Relaxed structures from a DFT study of N on O's site in TiO2 (I41/amd)

They can include metastable forms and reference structures, such as a clean host or a free molecule. Learned potentials proposed many of the starting structures, and made any amorphous part.

A periodic cell (NO107Ti54, charge -1), relaxed in HSE06:
162
Lattice="-3.7593 7.5187 9.5863 -7.5187 3.7593 -9.5863 -13.1577 -1.8797 4.7931" pbc="T T T"
Ti -9.402 3.748 -7.194
O -11.279 3.771 -6.767
O -7.518 3.764 -6.77
O -13.157 3.76 -5.213
O -9.399 3.759 -5.21
Ti -15.035 3.763 -4.792
Ti -11.277 3.778 -4.787
Ti -7.521 3.764 -4.798
O -18.76 1.89 -4.364
O -15.025 1.884 -4.37
O -11.275 1.884 -4.37
O -7.516 1.882 -4.375
O -3.757 1.881 -4.373
O -11.277 5.639 -4.367
O -7.519 5.638 -4.373
O -18.804 3.763 -2.812
O -15.039 3.761 -2.814
O -11.282 3.763 -2.81
O -7.521 3.761 -2.816
O -11.279 7.522 -2.821
Ti -18.793 1.87 -2.4
Ti -15.033 1.879 -2.397
Ti -11.279 1.884 -2.4
Ti -7.521 1.879 -2.401
Ti -3.759 1.876 -2.397
Ti -15.037 5.64 -2.396
Ti -7.516 5.638 -2.397
Ti -11.278 5.653 -2.398
O -16.914 1.887 -1.973
O -13.158 1.879 -1.976
O -9.401 1.884 -1.978
O -5.643 1.881 -1.979
O -16.919 5.642 -1.978
O -13.159 5.647 -1.974
O -9.397 5.646 -1.974
O -18.795 1.878 -0.417
O -15.036 1.878 -0.418
O -11.279 1.879 -0.418
O -7.522 1.882 -0.422
O -3.764 1.886 -0.422
O -18.797 5.631 -0.42
O -15.041 5.626 -0.421
O -11.278 5.648 -0.414
O -7.514 5.63 -0.42
N -11.278 9.397 -0.403
Ti -16.919 1.878 0
Ti -13.159 1.866 0.008
Ti -9.403 1.88 0.001
Ti -5.643 1.882 -0.001
Ti -1.881 1.875 0.004
Ti -20.679 5.647 0.001
Ti -16.919 5.64 0
Ti -13.159 5.64 0.007
Ti -9.399 5.645 0.005
Ti -5.639 5.641 0.003
Ti -13.107 9.397 -0.011
Ti -9.45 9.398 -0.012
O -13.157 0 0.425
O -9.401 0.001 0.419
O -5.65 0.004 0.419
O -1.915 0.01 0.429
O -16.919 3.756 0.422
O -13.156 3.756 0.424
O -9.399 3.758 0.421
O -5.638 3.759 0.421
O -16.925 7.514 0.416
O -13.192 7.507 0.429
O -9.362 7.507 0.429
O -16.916 1.878 1.979
O -13.159 1.875 1.981
O -9.398 1.877 1.977
O -5.642 1.88 1.976
O -1.874 1.884 1.981
O -20.662 5.637 1.975
O -16.907 5.635 1.976
O -13.152 5.633 1.983
O -9.405 5.633 1.983
O -5.642 5.638 1.979
O -16.904 9.401 1.973
O -13.161 9.399 1.992
O -9.395 9.399 1.993
Ti -13.157 -0.015 2.393
Ti -9.396 -0.003 2.395
Ti -5.636 -0.003 2.395
Ti -16.913 3.757 2.397
Ti -13.156 3.755 2.394
Ti -9.397 3.76 2.397
Ti -5.635 3.756 2.4
Ti -20.666 7.518 2.409
Ti -16.911 7.518 2.395
Ti -13.159 7.523 2.393
Ti -9.393 7.526 2.395
O -15.039 -0.006 2.818
O -11.277 -0.006 2.818
O -7.516 0 2.816
O -18.794 3.76 2.817
O -15.036 3.757 2.817
O -11.279 3.752 2.817
O -7.521 3.759 2.816
O -3.761 3.757 2.811
O -22.523 7.52 2.797
O -18.771 7.52 2.803
O -15.03 7.515 2.817
O -11.276 7.517 2.814
O -7.518 7.514 2.818
O -13.158 -0.014 4.377
O -9.394 0.007 4.372
O -16.915 3.755 4.374
O -13.158 3.756 4.376
O -9.4 3.754 4.374
O -5.642 3.753 4.373
O -20.633 7.518 4.356
O -16.905 7.521 4.37
O -13.155 7.521 4.376
O -9.398 7.521 4.375
Ti -11.277 -0.005 4.796
Ti -15.037 3.761 4.798
Ti -11.281 3.758 4.795
Ti -7.52 3.766 4.794
Ti -3.76 3.796 4.803
Ti -18.808 7.52 4.789
Ti -15.042 7.524 4.794
Ti -11.283 7.52 4.788
Ti -7.521 7.513 4.793
O -15.035 1.879 5.214
O -11.277 1.878 5.213
O -7.514 1.879 5.214
O -18.784 5.636 5.214
O -15.034 5.639 5.213
O -11.279 5.639 5.206
O -7.522 5.638 5.204
O -3.76 5.638 5.161
O -15.043 3.76 6.77
O -11.288 3.759 6.767
O -7.535 3.758 6.768
O -18.804 7.52 6.771
O -15.041 7.521 6.771
O -11.291 7.522 6.766
O -7.534 7.521 6.768
Ti -15.041 1.874 7.191
Ti -11.281 1.875 7.189
Ti -18.791 5.641 7.193
Ti -15.041 5.641 7.191
Ti -11.284 5.639 7.187
Ti -7.527 5.638 7.203
Ti -3.759 5.638 7.287
O -13.159 1.887 7.61
O -16.92 5.643 7.604
O -13.167 5.64 7.605
O -9.424 5.642 7.594
O -5.672 5.64 7.589
O -7.561 5.638 9.148
O -15.036 1.872 9.167
O -18.799 5.644 9.166
O -15.039 5.642 9.165
O -11.29 5.64 9.16
Ti -16.917 5.607 9.595
Ti -13.155 5.635 9.584
Ti -9.388 5.64 9.579
O -13.154 3.758 9.997
O -16.918 5.636 11.558
O -13.143 5.641 11.56

A periodic cell (NO107Ti54, charge -1), relaxed in DD-r2SCAN (16.6% exact exchange):
162
Lattice="-3.7584 7.5168 9.5413 -7.5168 3.7584 -9.5413 -13.1544 -1.8792 4.7706" pbc="T T T"
Ti -9.4 3.747 -7.16
O -11.277 3.771 -6.741
O -7.517 3.762 -6.746
O -13.154 3.759 -5.181
O -9.397 3.758 -5.178
Ti -15.032 3.762 -4.77
Ti -11.275 3.776 -4.765
Ti -7.519 3.763 -4.775
O -15.023 1.883 -4.356
O -11.273 1.883 -4.356
O -7.515 1.882 -4.361
O -3.756 1.88 -4.359
O -11.275 5.638 -4.353
O -7.517 5.637 -4.359
O -18.751 1.889 -4.349
O -18.8 3.762 -2.791
O -15.035 3.76 -2.794
O -11.279 3.762 -2.79
O -7.519 3.76 -2.797
O -11.276 7.519 -2.801
Ti -18.788 1.87 -2.388
Ti -15.03 1.879 -2.385
Ti -11.277 1.884 -2.388
Ti -7.519 1.879 -2.389
Ti -3.759 1.876 -2.385
Ti -15.034 5.639 -2.384
Ti -7.514 5.637 -2.385
Ti -11.275 5.651 -2.386
O -16.91 1.888 -1.97
O -13.155 1.879 -1.973
O -9.399 1.884 -1.975
O -5.642 1.881 -1.976
O -16.915 5.64 -1.975
O -13.156 5.646 -1.971
O -9.395 5.645 -1.971
O -18.791 1.878 -0.408
O -15.032 1.878 -0.408
O -11.276 1.879 -0.409
O -7.52 1.882 -0.413
O -3.763 1.887 -0.412
O -18.793 5.629 -0.411
O -15.037 5.624 -0.411
O -11.275 5.649 -0.405
O -7.513 5.627 -0.411
N -11.275 9.395 -0.394
Ti -16.915 1.878 0.001
Ti -13.156 1.866 0.008
Ti -9.4 1.88 0.001
Ti -5.642 1.881 0
Ti -1.881 1.874 0.005
Ti -20.674 5.645 0.002
Ti -16.915 5.638 0
Ti -13.156 5.639 0.007
Ti -9.396 5.644 0.005
Ti -5.638 5.639 0.004
Ti -13.106 9.395 -0.01
Ti -9.446 9.396 -0.011
O -13.153 0 0.416
O -9.399 0.002 0.411
O -5.648 0.004 0.411
O -1.919 0.01 0.421
O -16.915 3.756 0.414
O -13.153 3.755 0.415
O -9.397 3.757 0.413
O -5.637 3.758 0.413
O -16.921 7.512 0.408
O -13.193 7.505 0.421
O -9.356 7.506 0.421
O -16.912 1.878 1.977
O -13.157 1.875 1.979
O -9.396 1.877 1.974
O -5.642 1.88 1.974
O -1.873 1.883 1.979
O -20.657 5.635 1.973
O -16.904 5.634 1.974
O -13.148 5.632 1.981
O -9.404 5.632 1.981
O -5.64 5.637 1.977
O -16.9 9.398 1.972
O -13.159 9.397 1.99
O -9.391 9.397 1.991
Ti -13.154 -0.015 2.383
Ti -9.394 -0.003 2.384
Ti -5.635 -0.003 2.384
Ti -16.909 3.756 2.387
Ti -13.153 3.755 2.383
Ti -9.395 3.759 2.386
Ti -5.633 3.756 2.389
Ti -20.662 7.517 2.398
Ti -16.908 7.516 2.385
Ti -13.157 7.522 2.382
Ti -9.39 7.524 2.384
O -15.035 -0.006 2.799
O -11.274 -0.006 2.798
O -7.514 0 2.796
O -18.789 3.759 2.797
O -15.033 3.757 2.798
O -11.276 3.75 2.798
O -7.519 3.759 2.796
O -3.76 3.756 2.792
O -22.518 7.518 2.776
O -18.768 7.518 2.784
O -15.028 7.512 2.798
O -11.274 7.516 2.794
O -7.515 7.511 2.798
O -20.63 7.516 4.343
O -13.154 -0.016 4.364
O -9.392 0.008 4.358
O -16.911 3.754 4.361
O -13.155 3.756 4.363
O -9.398 3.753 4.361
O -5.64 3.752 4.359
O -16.902 7.519 4.358
O -13.152 7.519 4.363
O -9.396 7.52 4.362
Ti -11.275 -0.006 4.774
Ti -15.033 3.759 4.776
Ti -11.278 3.757 4.773
Ti -7.518 3.765 4.772
Ti -3.759 3.794 4.781
Ti -18.804 7.518 4.767
Ti -15.038 7.522 4.772
Ti -11.28 7.517 4.765
Ti -7.519 7.511 4.771
O -3.759 5.637 5.132
O -15.031 1.879 5.183
O -11.275 1.878 5.182
O -7.511 1.879 5.183
O -18.78 5.635 5.184
O -15.031 5.638 5.182
O -11.276 5.638 5.175
O -7.521 5.637 5.173
O -15.04 3.759 6.746
O -11.285 3.758 6.742
O -7.533 3.757 6.743
O -18.8 7.518 6.746
O -15.037 7.519 6.746
O -11.288 7.52 6.741
O -7.533 7.519 6.744
Ti -15.037 1.873 7.158
Ti -11.279 1.875 7.156
Ti -18.786 5.64 7.159
Ti -15.037 5.64 7.158
Ti -11.281 5.638 7.154
Ti -7.525 5.637 7.17
Ti -3.758 5.637 7.251
O -5.67 5.638 7.546
O -13.156 1.887 7.568
O -16.916 5.642 7.562
O -13.164 5.639 7.563
O -9.421 5.64 7.552
O -15.033 1.872 9.131
O -18.794 5.643 9.131
O -15.035 5.641 9.129
O -11.287 5.639 9.124
O -7.558 5.637 9.112
Ti -13.152 5.634 9.54
Ti -9.387 5.638 9.535
Ti -16.912 5.606 9.551
O -13.151 3.757 9.944
O -16.914 5.635 11.51
O -13.14 5.64 11.513

A periodic cell (NO107Ti54, charge -1), relaxed in r2SCAN:
162
Lattice="-3.7774 7.5549 9.5809 -7.5549 3.7774 -9.5809 -13.221 -1.8887 4.7904" pbc="T T T"
Ti -9.447 3.765 -7.19
O -11.334 3.792 -6.772
O -7.555 3.78 -6.778
O -13.22 3.777 -5.199
O -9.444 3.777 -5.197
Ti -15.109 3.781 -4.789
Ti -11.332 3.797 -4.784
Ti -7.557 3.783 -4.796
O -18.846 1.898 -4.371
O -15.098 1.893 -4.377
O -11.329 1.893 -4.377
O -7.552 1.891 -4.383
O -3.775 1.89 -4.381
O -11.331 5.667 -4.374
O -7.554 5.665 -4.381
O -18.896 3.781 -2.8
O -15.111 3.78 -2.802
O -11.337 3.781 -2.798
O -7.558 3.779 -2.805
O -11.334 7.558 -2.809
Ti -18.882 1.878 -2.398
Ti -15.105 1.888 -2.395
Ti -11.333 1.893 -2.398
Ti -7.557 1.888 -2.4
Ti -3.777 1.885 -2.395
Ti -15.109 5.667 -2.394
Ti -11.332 5.679 -2.395
Ti -7.552 5.665 -2.395
O -16.995 1.899 -1.982
O -13.222 1.889 -1.984
O -9.446 1.894 -1.986
O -5.671 1.89 -1.988
O -17.001 5.669 -1.987
O -13.222 5.675 -1.982
O -9.442 5.674 -1.982
O -18.886 1.887 -0.407
O -15.108 1.886 -0.406
O -11.333 1.888 -0.407
O -7.558 1.891 -0.411
O -3.783 1.896 -0.411
O -18.888 5.657 -0.41
O -15.113 5.651 -0.41
O -11.332 5.677 -0.403
O -7.55 5.655 -0.409
N -11.332 9.442 -0.388
Ti -17.001 1.888 0.001
Ti -13.222 1.876 0.008
Ti -9.448 1.89 0.001
Ti -5.671 1.891 0
Ti -1.891 1.885 0.005
Ti -20.779 5.674 0.001
Ti -17.002 5.667 0
Ti -13.224 5.667 0.007
Ti -9.444 5.673 0.005
Ti -5.667 5.668 0.004
Ti -13.174 9.443 -0.011
Ti -9.493 9.444 -0.012
O -13.219 0 0.415
O -9.446 0.002 0.409
O -5.676 0.004 0.409
O -1.928 0.009 0.419
O -17 3.774 0.412
O -13.219 3.774 0.413
O -9.444 3.777 0.411
O -5.665 3.777 0.411
O -13.259 7.544 0.418
O -9.402 7.545 0.419
O -17.006 7.551 0.406
O -16.998 1.888 1.989
O -13.224 1.884 1.991
O -9.443 1.887 1.986
O -5.672 1.889 1.986
O -1.882 1.892 1.99
O -20.762 5.664 1.984
O -16.99 5.663 1.985
O -13.215 5.661 1.992
O -9.452 5.662 1.992
O -5.668 5.665 1.989
O -16.986 9.446 1.983
O -13.23 9.444 2.002
O -9.436 9.444 2.003
Ti -13.22 -0.015 2.393
Ti -9.441 -0.003 2.394
Ti -5.663 -0.004 2.394
Ti -16.994 3.775 2.396
Ti -13.219 3.773 2.393
Ti -9.442 3.778 2.396
Ti -5.661 3.774 2.399
Ti -20.765 7.554 2.408
Ti -16.993 7.554 2.394
Ti -13.223 7.56 2.392
Ti -9.437 7.562 2.394
O -15.112 -0.006 2.807
O -11.331 -0.005 2.807
O -7.552 0 2.805
O -18.885 3.778 2.806
O -15.109 3.777 2.806
O -11.333 3.77 2.806
O -7.557 3.779 2.804
O -3.779 3.774 2.8
O -15.104 7.55 2.806
O -7.553 7.548 2.807
O -22.633 7.557 2.784
O -18.863 7.557 2.792
O -11.331 7.556 2.801
O -13.221 -0.017 4.386
O -9.439 0.008 4.38
O -16.996 3.772 4.382
O -13.222 3.774 4.384
O -9.445 3.771 4.382
O -5.669 3.771 4.381
O -20.735 7.553 4.364
O -16.987 7.557 4.379
O -13.219 7.557 4.383
O -9.443 7.558 4.383
Ti -11.332 -0.005 4.794
Ti -15.109 3.779 4.796
Ti -11.335 3.777 4.792
Ti -7.557 3.784 4.792
Ti -3.779 3.814 4.802
Ti -7.557 7.55 4.79
Ti -18.899 7.557 4.788
Ti -15.115 7.561 4.792
Ti -11.337 7.556 4.784
O -15.107 1.888 5.201
O -11.332 1.887 5.2
O -7.549 1.888 5.201
O -18.874 5.663 5.202
O -15.107 5.666 5.2
O -11.332 5.666 5.193
O -7.559 5.665 5.191
O -3.777 5.665 5.152
O -15.117 3.778 6.777
O -11.343 3.777 6.773
O -7.572 3.776 6.775
O -18.895 7.557 6.778
O -15.113 7.558 6.778
O -11.346 7.558 6.772
O -7.571 7.557 6.775
Ti -15.113 1.882 7.188
Ti -11.335 1.884 7.185
Ti -18.88 5.667 7.19
Ti -15.113 5.668 7.188
Ti -11.338 5.666 7.183
Ti -7.564 5.665 7.199
Ti -3.777 5.665 7.282
O -13.223 1.897 7.596
O -17.001 5.672 7.591
O -13.231 5.667 7.591
O -9.469 5.67 7.579
O -5.698 5.668 7.573
O -15.109 1.88 9.172
O -18.889 5.671 9.173
O -15.111 5.67 9.171
O -11.344 5.668 9.165
O -7.596 5.665 9.153
Ti -16.998 5.635 9.592
Ti -13.219 5.663 9.58
Ti -9.435 5.667 9.575
O -13.217 3.776 9.982
O -17 5.663 11.562
O -13.207 5.668 11.564
